Relaxed surfaces of Nb3SiC (Cmcm)

Miller indices refer to the conventional cell with roughly a = 3.3 Å, b = 10.6 Å, c = 8.3 Å. A slab's termination, or an adsorbate's site, needn't be the most stable one. Unless it was free, the lattice is the bulk crystal's, which may come from another functional.

A (130) slab (10 C, 30 Nb and 10 Si atoms), relaxed in r2SCAN:
50
Lattice="7.2223 0 0 0 8.2886 0 0 0 25.5387" pbc="T T F"
Si 1.935 6.216 7.33
Nb 4.536 6.216 7.831
C 4.87 0.06 7.885
C 4.87 4.084 7.885
Nb 7.003 4.629 7.859
Nb 7.003 7.804 7.859
Si 0.694 2.072 8.055
Nb 2.764 0.443 8.244
Nb 2.764 3.701 8.244
Nb 5.352 2.072 8.459
Si 6.795 6.216 9.806
Nb 2.173 6.216 9.981
Nb 4.772 4.581 10.205
Nb 4.772 7.852 10.205
C 2.587 0.02 10.354
C 2.587 4.124 10.354
Nb 0.42 0.455 10.523
Nb 0.42 3.689 10.523
Nb 3.079 2.072 10.801
Si 5.649 2.072 10.979
Si 4.509 6.216 12.209
Nb 7.077 6.216 12.339
Nb 2.447 4.584 12.537
Nb 2.447 7.849 12.537
C 0.288 0 12.769
C 0.288 4.144 12.769
Nb 5.352 0.439 13.002
Nb 5.352 3.705 13.002
Nb 0.721 2.072 13.2
Si 3.289 2.072 13.33
Si 2.15 6.216 14.56
Nb 4.72 6.216 14.737
Nb 0.156 4.599 15.016
Nb 0.156 7.834 15.016
C 5.212 4.165 15.184
C 5.212 8.268 15.184
Nb 3.027 0.436 15.334
Nb 3.027 3.708 15.334
Nb 5.626 2.072 15.558
Si 1.004 2.072 15.733
Nb 2.447 6.216 17.079
Nb 5.034 4.587 17.294
Nb 5.034 7.846 17.294
Si 7.105 6.216 17.484
Nb 0.796 0.485 17.679
Nb 3.263 2.072 17.708
Nb 0.796 3.659 17.679
C 2.928 4.205 17.654
C 2.928 8.228 17.654
Si 5.864 2.072 18.208

A (011) slab (8 C, 24 Nb and 8 Si atoms), relaxed in r2SCAN:
40
Lattice="3.336 0 0 0 13.3112 0 0 0 27.0183" pbc="T T F"
Nb 1.668 9.88 7.466
Nb 0 12.305 7.495
Nb 0 2.67 8.331
Si 1.668 0.624 8.481
C 1.668 4.056 8.51
C 0 10.603 8.624
Si 1.668 7.456 8.661
Nb 0 5.432 9.165
Nb 1.668 11.527 9.857
Nb 0 8.936 9.951
Nb 0 0.661 10.607
Nb 1.668 3.277 10.659
Nb 1.668 6.751 11.362
C 1.668 1.494 11.831
Si 0 4.801 11.887
C 0 8.118 11.932
Si 0 11.504 11.889
Nb 1.668 9.538 12.437
Nb 0 2.326 13.102
Nb 1.668 13.058 13.105
Nb 1.668 4.738 13.916
Nb 0 7.317 13.913
Nb 0 10.838 14.581
Si 1.668 2.263 15.132
Si 1.668 8.871 15.129
C 1.668 12.257 15.086
C 0 5.57 15.188
Nb 0 0.313 15.656
Nb 0 3.787 16.36
Nb 1.668 6.403 16.411
Nb 1.668 11.439 17.067
Nb 0 8.848 17.161
Nb 1.668 1.632 17.854
C 1.668 9.772 18.394
Si 0 12.919 18.357
C 0 3.008 18.508
Si 0 6.44 18.537
Nb 1.668 4.394 18.687
Nb 1.668 8.071 19.523
Nb 0 10.495 19.553

A (001) slab (4 C, 12 Nb and 4 Si atoms), relaxed in r2SCAN with the first 7 atoms held:
20
Lattice="3.336 0 0 1.668 5.2079 0 0 0 29.7368" pbc="T T F"
C 0 0 11.986
Nb 1.668 1.417 12.438
Si 3.336 2.652 14.058
Nb 1.668 4.619 14.058
Nb 1.668 1.417 15.679
C 0 0 16.13
Nb 3.336 3.791 16.582
Nb 1.668 1.393 7.562
C 3.336 0.008 7.696
Nb 3.336 3.827 8.344
Nb 3.336 0.586 9.906
Si 1.668 2.569 9.925
Nb 3.336 3.788 11.542
Nb 3.336 0.613 18.207
Si 1.668 2.567 18.207
Nb 3.336 3.819 19.799
C 3.336 0.031 20.258
Nb 1.668 1.486 20.767
Nb 1.668 4.62 22.194
Si 3.336 2.7 22.371

A (012) slab (12 C, 36 Nb and 12 Si atoms), relaxed in r2SCAN:
60
Lattice="3.336 0 0 0 22.4198 0 0 0 26.2967" pbc="T T F"
Si 0 0.351 7.602
Nb 1.668 6.854 7.588
C 0 8.012 8.189
C 0 19.396 8.199
Nb 1.668 2.056 8.38
Nb 1.668 18.016 8.395
Nb 1.668 20.921 8.49
Nb 1.668 14.215 8.599
Si 0 16.056 9.082
Si 1.668 4.857 9.185
Nb 1.668 9.102 9.267
Nb 0 11.721 9.35
Nb 0 6.748 10.114
C 1.668 12.893 10.143
Nb 0 0.328 10.305
C 1.668 1.805 10.412
Nb 0 3.309 10.526
Nb 0 19.22 10.47
Nb 0 14.11 11.067
Nb 1.668 16.675 11.121
Si 0 9.786 11.173
Si 1.668 20.994 11.262
Nb 1.668 11.627 11.889
Nb 1.668 5.142 12.138
C 0 17.814 12.078
C 0 6.619 12.248
Nb 1.668 8.09 12.313
Nb 1.668 1.613 12.545
Si 1.668 14.626 13.021
Nb 1.668 18.965 13.066
Nb 0 21.52 13.23
Si 0 3.44 13.276
Nb 0 16.452 13.752
Nb 0 9.976 13.984
C 1.668 11.447 14.048
C 1.668 0.252 14.219
Nb 0 12.924 14.158
Nb 0 6.439 14.407
Si 0 19.491 15.035
Si 1.668 8.28 15.124
Nb 0 1.391 15.175
Nb 1.668 3.956 15.23
Nb 1.668 14.757 15.771
Nb 1.668 21.266 15.827
C 0 16.261 15.885
Nb 1.668 17.738 15.992
C 0 5.173 16.153
Nb 1.668 11.317 16.183
Nb 1.668 6.345 16.947
Nb 0 8.964 17.03
Si 0 13.209 17.112
Si 1.668 2.01 17.214
Nb 0 3.851 17.698
Nb 0 19.565 17.807
Nb 0 0.05 17.902
Nb 0 16.01 17.917
C 1.668 10.054 18.107
C 1.668 21.089 18.097
Nb 0 11.212 18.709
Si 1.668 17.715 18.694

A (023) slab (20 C, 60 Nb and 20 Si atoms), relaxed in r2SCAN:
100
Lattice="6.672 0 0 1.668 17.686 0 0 0 26.9833" pbc="T T F"
C 1.668 15.868 7.622
Si 3.384 12.473 8.161
Si 6.624 12.474 8.16
Nb 1.658 4.024 8.379
Nb 5.014 4.03 8.382
Nb 5.002 7.74 8.548
C 3.335 9.124 8.489
C 6.673 9.124 8.49
Nb 3.277 16.703 8.504
Nb 6.731 16.703 8.503
Nb 1.67 7.754 8.553
Nb 3.336 1.55 8.815
Nb 6.672 1.491 8.868
Nb 1.667 10.626 8.903
Nb 5.005 10.591 8.92
Nb 1.668 14.165 8.887
Nb 5.003 14.273 9.023
Si 3.333 5.774 9.091
Si 6.675 5.78 9.101
C 1.662 2.584 9.801
C 5.01 2.584 9.8
Si 5.004 17.065 10.413
Si 1.668 17.098 10.489
Nb 3.335 8.777 10.743
Nb 6.673 8.772 10.742
Nb 3.336 3.665 10.86
Nb 6.672 3.666 10.863
Nb 3.338 12.324 10.857
Nb 6.67 12.324 10.856
C 1.668 13.793 11.022
C 5.004 13.803 11.048
Nb 1.669 6.194 11.172
Nb 5.002 6.196 11.167
Nb 3.321 15.27 11.333
Nb 6.687 15.269 11.333
Nb 1.68 1.128 11.376
Nb 4.991 1.129 11.377
Si 1.667 10.49 11.665
Si 5.005 10.488 11.669
C 3.337 7.236 12.234
C 6.671 7.234 12.235
Si 1.672 4.014 12.873
Si 5 4.013 12.873
Nb 1.668 13.361 13.179
Nb 5.004 13.375 13.185
Nb 1.668 16.938 13.209
Nb 5.004 16.935 13.207
Nb 1.668 8.297 13.313
Nb 5.004 8.295 13.312
C 1.668 0.716 13.492
C 5.004 0.716 13.492
Nb 3.336 10.822 13.671
Nb 6.672 10.823 13.671
Nb 3.336 2.181 13.774
Nb 6.672 2.183 13.777
Nb 6.672 5.743 13.798
Nb 3.336 5.757 13.804
Si 3.333 15.104 14.11
Si 6.676 15.105 14.11
C 1.667 11.882 14.749
C 5.005 11.884 14.749
Si 3.337 8.628 15.318
Si 6.671 8.63 15.314
Nb 1.656 0.305 15.607
Nb 5.017 0.303 15.607
Nb 4.989 3.849 15.65
Nb 1.683 3.849 15.65
Nb 3.335 12.924 15.811
Nb 6.674 12.922 15.816
C 6.672 5.315 15.935
C 3.336 5.325 15.962
Nb 1.666 6.794 16.126
Nb 5.006 6.794 16.127
Nb 1.668 15.453 16.123
Nb 5.004 15.452 16.12
Nb 1.669 10.342 16.24
Nb 5.003 10.346 16.242
Si 3.336 2.02 16.494
Si 6.672 2.053 16.57
C 3.343 16.534 17.182
C 6.666 16.534 17.184
Si 1.671 13.344 17.892
Si 5.001 13.338 17.882
Nb 6.673 4.846 17.96
Nb 3.336 4.953 18.096
Nb 3.337 8.493 18.081
Nb 6.671 8.528 18.063
Nb 5.004 17.627 18.116
Nb 1.668 17.569 18.168
Nb 3.334 11.365 18.43
Nb 6.674 11.378 18.435
Nb 1.727 2.416 18.479
Nb 4.945 2.415 18.48
C 1.669 9.995 18.494
C 5.003 9.994 18.493
Nb 3.346 15.094 18.605
Nb 6.662 15.088 18.601
Si 1.62 6.645 18.823
Si 5.052 6.644 18.823
C 3.336 3.25 19.361

A (134) slab (14 C, 42 Nb and 14 Si atoms), relaxed in r2SCAN:
70
Lattice="7.2223 0 0 2.0232 12.6998 0 0 0 26.8075" pbc="T T F"
Si 3.186 0.879 7.481
Nb 0.614 1.034 7.576
Nb 4.68 10.971 7.996
Nb 5.082 2.233 8.637
C 7.233 2.696 8.568
C 4.354 9.001 8.72
Nb 2.146 3.032 8.979
Nb 7.176 11.994 8.96
Si 2.551 11.802 9.065
Nb 2.391 9.225 9.392
Si 4.311 4.498 9.685
Nb 4.424 7.208 9.828
Nb 6.883 4.25 10.031
Nb 2.635 0.457 10.105
C 2.269 7.238 10.139
C 4.849 0.867 10.294
Nb 7.062 1.327 10.502
Nb 5.045 10.097 10.549
Si 7.563 10.068 10.648
Nb 7.435 7.397 10.842
Nb 2.228 5.298 11.163
Nb 4.45 2.584 11.546
Si 1.875 2.695 11.472
Nb 2.41 11.322 11.66
C 7.25 5.425 11.798
C 4.58 11.764 11.836
Nb 2.767 8.274 12.133
Nb 6.761 12.26 12.05
Si 5.334 8.142 12.187
Nb 5.067 5.528 12.265
Nb 7.084 3.484 12.945
Si 6.79 0.877 13.069
Nb 2.121 0.75 13.152
Nb 7.353 9.486 13.218
C 4.911 3.587 13.404
C 2.311 9.937 13.404
Nb 4.492 10.387 13.59
Si 3.032 6.297 13.739
Nb 7.701 6.424 13.656
Nb 2.738 3.69 13.863
Nb 4.754 1.646 14.543
Si 6.511 11.732 14.621
Nb 1.856 11.6 14.675
Nb 5.084 7.613 14.757
C 2.572 1.749 15.01
C 7.266 8.11 14.972
Nb 2.213 8.552 15.148
Si 0.724 4.479 15.336
Nb 5.372 4.59 15.262
Nb 0.371 1.876 15.644
Nb 4.41 12.477 15.965
Si 4.282 9.806 16.16
Nb 2.76 5.847 16.305
Nb 6.8 9.777 16.259
C 4.973 6.307 16.514
Nb 7.187 6.717 16.703
C 2.354 12.636 16.669
Nb 2.939 2.924 16.776
Nb 7.421 12.665 16.979
Si 5.511 2.676 17.122
Nb 2.232 10.648 17.415
Si 2.072 8.072 17.742
Nb 7.676 4.142 17.829
Nb 4.669 7.88 17.848
C 7.491 10.873 18.087
C 2.589 4.478 18.239
Nb 4.74 4.941 18.171
Nb 7.165 8.903 18.812
Nb 1.985 6.14 19.232
Si 6.635 6.295 19.326

A (133) slab (12 C, 36 Nb and 12 Si atoms), relaxed in r2SCAN with the first 25 atoms held:
60
Lattice="7.2223 0 0 -0.2882 10.99 0 0 0 25.9574" pbc="T T F"
Nb 2.736 9.126 11.018
Si 5.31 9.02 11.14
Si 1.912 3.482 11.189
C 0 6.251 11.164
Nb 4.487 3.377 11.31
Nb 5.045 6.447 11.628
Nb 0.134 10.47 11.942
C 2.311 10.956 12.072
Nb 4.777 0.452 12.201
Nb 7.088 4.476 12.515
Nb 0.424 7.546 12.833
Si 6.823 1.902 13.004
C 4.911 4.672 12.979
Si 2.999 7.441 12.954
Nb 2.175 1.797 13.125
Nb 2.734 4.867 13.442
Nb 5.045 8.891 13.756
C 0 9.377 13.886
Nb 2.177 9.863 14.016
Nb 4.777 2.897 14.329
Nb 5.335 5.967 14.647
Si 4.512 0.323 14.818
C 2.6 3.092 14.793
Si 0.688 5.861 14.768
Nb 7.086 0.217 14.939
Si 3.108 1.317 7.42
Nb 0.589 1.287 7.596
C 4.291 9.244 7.731
Nb 2.399 9.642 8.139
C 0.003 3.103 8.321
Nb 5.083 2.639 8.456
Nb 2.127 3.515 8.679
Nb 4.386 7.677 9.004
Nb 5.022 10.659 9.104
Si 4.293 5.004 9.199
C 2.231 7.8 9.244
Si 0.357 10.577 9.383
Nb 6.863 4.832 9.566
Nb 0.159 8.006 9.906
Nb 2.738 1.059 10.104
C 4.905 1.51 10.264
Nb 7.095 1.997 10.414
Nb 2.203 6.029 10.56
Nb 0.401 3.322 15.395
Nb 2.727 7.358 15.544
C 4.926 7.853 15.695
Nb -0.1 8.267 15.815
Nb 2.433 1.329 16.078
Nb 2.94 4.531 16.391
Si 1.996 9.764 16.613
C 0.355 1.574 16.708
Si 5.517 4.352 16.744
Nb 4.601 9.666 16.788
Nb 5.435 1.739 16.864
Nb 0.443 5.877 17.284
Nb 4.716 6.717 17.499
C 2.579 6.253 17.641
Nb -0.102 10.69 17.703
Nb 1.967 8.053 18.369
Si 6.626 8.169 18.484

A (114) slab (12 C, 36 Nb and 12 Si atoms), relaxed in r2SCAN:
60
Lattice="5.4685 0 0 -1.3982 15.1723 0 0 0 24.9089" pbc="T T F"
Si 3.167 1.836 7.598
Nb 2.382 14.393 7.721
Nb 2.718 6.058 8.057
C 2.871 12.408 8.136
Nb 0.581 1.024 8.241
Si 4.311 8.238 8.201
Nb 1.528 8.667 8.189
C 1.015 4.911 8.293
Nb 4.694 3.796 8.558
Nb 3.852 10.706 8.898
Nb 1.175 11.849 9.262
Si 0.523 14.388 9.403
Nb 1.925 3.467 9.554
Nb 0.272 6.472 9.582
C 0.035 2.252 9.832
C 2.006 9.884 9.825
Nb 3.682 13.517 9.95
Nb 3.628 1.053 10.146
Si 3.579 5.378 10.346
Nb 2.868 7.923 10.564
Nb 0.145 9.14 10.84
Si -0.525 11.655 11.175
Nb 0.876 0.831 11.322
Nb 4.965 3.526 11.51
C 1.012 7.162 11.534
C 3.058 14.767 11.58
Nb 2.578 10.806 11.689
Nb 1.2 13.544 11.844
Si 2.53 2.741 12.032
Nb 1.846 5.26 12.327
Nb 4.64 6.457 12.582
Si 3.957 8.976 12.877
Nb 3.888 13.345 13.065
Nb 3.908 0.911 13.219
C 2.03 12.122 13.329
C 0.005 4.555 13.375
Nb 1.521 8.191 13.399
Nb 0.141 10.887 13.587
Si 1.543 0.062 13.734
Nb 0.872 2.577 14.069
Nb 3.618 3.794 14.345
Si 2.907 6.339 14.563
Nb 2.858 10.664 14.763
Nb 1.406 13.372 14.959
C 4.48 1.833 15.084
C 0.983 9.465 15.077
Nb 0.746 5.245 15.327
Nb 4.561 8.25 15.355
Si -0.904 12.501 15.505
Nb 3.913 15.04 15.647
Nb 2.634 1.011 16.011
Nb 1.792 7.921 16.351
C 0.002 6.806 16.616
Nb 4.958 3.05 16.719
Si 2.175 3.479 16.708
Nb 0.436 10.693 16.668
C 2.217 14.481 16.773
Nb 3.768 5.659 16.852
Nb 2.706 12.497 17.188
Si 3.319 9.881 17.311

A (113) slab (20 C, 60 Nb and 20 Si atoms), relaxed in r2SCAN:
100
Lattice="5.4685 0 0 0.637 25.2621 0 0 0 25.204" pbc="T T F"
C 6.019 25.067 7.665
Nb 1.566 8.868 7.989
Si 1.867 20.979 8.024
Nb 4.57 21.451 8.011
Si 4.362 8.395 8.129
Nb 2.707 6.242 8.246
Nb 5.762 18.812 8.203
Si 3.012 2.187 8.32
Si 0.658 14.652 8.322
Nb 1.427 23.49 8.515
C 1.006 5.14 8.61
Nb 3.928 10.86 8.589
Nb 1.16 12.08 8.641
C 4.042 17.744 8.599
Nb 4.257 24.797 8.581
Nb 0.656 1.237 9.017
Nb 4.685 4.077 9.032
Nb 2.243 16.691 9.002
Nb 3.645 13.813 9.088
C 2.03 10.239 9.469
C 5.041 22.887 9.465
Nb 0.292 6.832 9.738
Nb 3.322 19.477 9.662
Nb 1.895 3.916 10.102
Nb 4.946 16.497 10.06
Nb 5.909 21.019 10.449
C 5.488 2.718 10.504
Nb 2.862 8.409 10.495
C 3.058 15.312 10.456
Si 2.529 24.876 10.526
Si 3.577 5.883 10.6
Nb 5.608 9.688 10.567
Si 4.966 12.233 10.561
Si 1.158 18.491 10.566
Nb 3.22 22.33 10.592
Nb 3.645 1.539 10.899
Nb 1.207 14.146 10.92
Nb 2.595 11.443 11.166
Nb 5.643 24.073 11.172
C 4.057 20.429 11.503
C 1.016 7.814 11.557
Nb 4.957 4.218 11.988
Nb 2.536 16.821 11.957
Nb 3.894 14.116 12.144
Nb 0.844 1.499 12.171
Nb 4.897 18.642 12.543
C 4.451 0.322 12.602
Si 2.54 3.479 12.609
Nb 1.847 6.026 12.581
Si 3.964 9.804 12.617
C 2.035 12.953 12.602
Si 5.575 16.102 12.587
Nb 2.223 19.88 12.623
Si 1.53 22.427 12.595
Nb 4.642 7.265 12.661
Nb 3.226 24.407 13.033
Nb 5.645 11.791 13.06
Nb 1.534 9.085 13.247
Nb 4.582 21.688 13.216
C 3.055 18.092 13.647
C 5.481 5.478 13.701
Nb 3.896 1.833 14.032
Nb 1.475 14.463 14.038
Nb 2.863 11.76 14.284
Nb 5.894 24.367 14.305
Nb 0.851 3.576 14.612
Si 2.912 7.415 14.638
Si 4.573 13.674 14.643
Nb 3.931 16.219 14.637
Si 5.962 20.024 14.604
Si 1.541 1.031 14.678
C 1.012 10.594 14.748
Nb 1.208 17.498 14.709
C 4.05 23.189 14.7
Nb 3.63 4.887 14.755
Nb 4.593 9.409 15.144
Nb 2.175 21.99 15.102
Nb 0.748 6.43 15.542
Nb 3.779 19.075 15.466
C 4.498 3.019 15.739
C 2.041 15.667 15.735
Nb 0.426 12.093 16.116
Nb 1.827 9.216 16.202
Nb 4.854 21.829 16.172
Nb 3.414 24.669 16.187
Nb 5.282 1.11 16.623
C 5.497 8.163 16.605
Nb 2.91 13.826 16.563
Nb 5.611 15.047 16.615
C 3.064 20.767 16.594
Nb 2.644 2.417 16.689
Si 3.412 11.254 16.882
Si 1.058 23.719 16.884
Nb 3.777 7.094 17.001
Nb 1.364 19.665 16.958
Si 5.177 17.511 17.075
Nb 4.969 4.455 17.193
Si 2.203 4.927 17.18
Nb 2.504 17.038 17.215
C 3.52 0.839 17.539

A (132) slab (10 C, 30 Nb and 10 Si atoms), relaxed in r2SCAN:
50
Lattice="7.2223 0 0 -2.5996 9.5837 0 0 0 24.4769" pbc="T T F"
Si 3.135 1.6 7.416
Nb 0.608 1.519 7.585
Nb 4.239 8.102 7.847
C -0.005 3.5 7.944
C 2.227 8.315 8.149
Nb 5.1 3.104 8.181
Nb 2.107 3.973 8.247
Si 4.278 5.562 8.47
Nb 0.179 8.696 8.553
Nb -0.36 5.426 8.87
Nb 5.31 0.398 9.403
Nb 2.15 6.79 9.63
Si 0.686 0.248 9.663
Nb 2.713 1.871 10.105
C -0.015 7.168 10.127
C 4.894 2.382 10.172
Nb -0.135 2.834 10.24
Nb 5.031 7.398 10.495
Si 1.886 4.445 10.728
Nb 4.469 4.392 10.851
Nb 0.425 8.748 11.533
Si 2.997 8.67 11.656
Nb -0.145 5.707 11.826
Nb 0.434 0.655 12.218
C 2.6 1.169 12.238
C 4.911 5.961 12.238
Nb 4.765 1.684 12.259
Nb 2.744 6.215 12.651
Si -0.397 3.251 12.821
Nb 2.175 3.174 12.944
Nb -1.869 7.529 13.626
Si 0.714 7.477 13.749
Nb 4.791 4.524 13.982
Nb 2.735 9.088 14.237
C 2.614 4.754 14.35
C -2.294 9.54 14.305
Nb 2.486 0.467 14.372
Si 4.513 2.09 14.814
Nb 0.449 5.132 14.847
Nb -0.111 1.94 15.073
Nb 2.959 6.496 15.607
Nb 2.421 3.226 15.924
Si -1.679 6.36 16.007
Nb 0.492 7.948 16.23
C 0.373 3.607 16.328
Nb 4.721 8.817 16.296
C 2.605 8.421 16.533
Nb 5.583 3.82 16.629
Nb 4.591 0.819 16.892
Si 2.064 0.738 17.061

A (152) slab (14 C, 42 Nb and 14 Si atoms), relaxed in r2SCAN:
70
Lattice="9.8325 0 0 -4.1732 9.0105 0 0 0 25.4719" pbc="T T F"
Nb 2.002 2.26 7.549
Si 1.479 4.902 7.471
Nb 4.451 0.3 7.718
C 4.102 2.364 7.731
Si 6.977 0.155 7.939
Nb 4.909 7.546 7.935
C -2.952 6.923 7.963
Nb -0.878 6.389 8.128
Nb 6.172 2.619 8.442
Nb 3.853 4.378 8.428
Si -1.434 3.987 9.021
Nb 8.994 1.341 9.055
Nb -2.462 8.615 9.153
Nb 2.022 6.787 9.28
C 4.166 6.266 9.443
C 1.287 1.705 9.48
Nb 6.328 5.609 9.565
Nb 1.035 3.819 9.878
Si -0.026 8.279 9.93
Nb 3.467 1.96 9.983
Nb 6.185 0.764 10.592
Si 5.546 3.427 10.761
Nb 4.537 7.902 10.834
Nb -0.823 6.035 10.913
C 8.35 1.011 11.053
C 1.351 5.592 11.072
Nb 3.494 5.045 11.211
Nb 8.041 3.131 11.5
Si -2.853 7.61 11.508
Nb 0.692 1.354 11.576
Nb 3.362 0.067 12.287
Si 2.758 2.791 12.343
Nb 1.665 7.276 12.376
Nb 6.191 5.364 12.642
C 5.517 0.347 12.736
C -1.486 4.853 12.736
Nb 0.67 4.341 12.83
Nb 5.195 2.429 13.096
Si 4.103 6.914 13.129
Nb 7.672 0.628 13.185
Nb -3.664 8.351 13.896
Si -0.119 2.095 13.964
Nb -1.181 6.574 13.972
Nb 3.367 4.66 14.261
C 5.509 4.113 14.399
C -1.489 8.694 14.419
Nb 2.324 1.803 14.638
Nb 7.683 3.67 14.559
Si 1.314 6.278 14.711
Nb 0.675 8.941 14.879
Si 6.886 1.426 15.541
Nb 3.394 7.745 15.489
Nb 5.825 5.886 15.594
Nb 0.532 4.096 15.907
C 2.694 3.439 16.029
C 5.573 8 15.992
Nb 4.839 2.918 16.192
Nb 9.322 1.091 16.319
Nb -2.134 8.364 16.417
Si -1.538 5.718 16.451
Nb 3.007 5.327 17.044
Nb 0.689 7.087 17.03
Nb 7.738 3.316 17.344
Si 4.056 0.54 17.533
Nb 1.951 2.16 17.537
C -0.02 2.782 17.509
C 2.758 7.341 17.74
Nb 6.583 0.394 17.754
Nb 4.859 7.445 17.923
Si 5.381 4.803 18.001
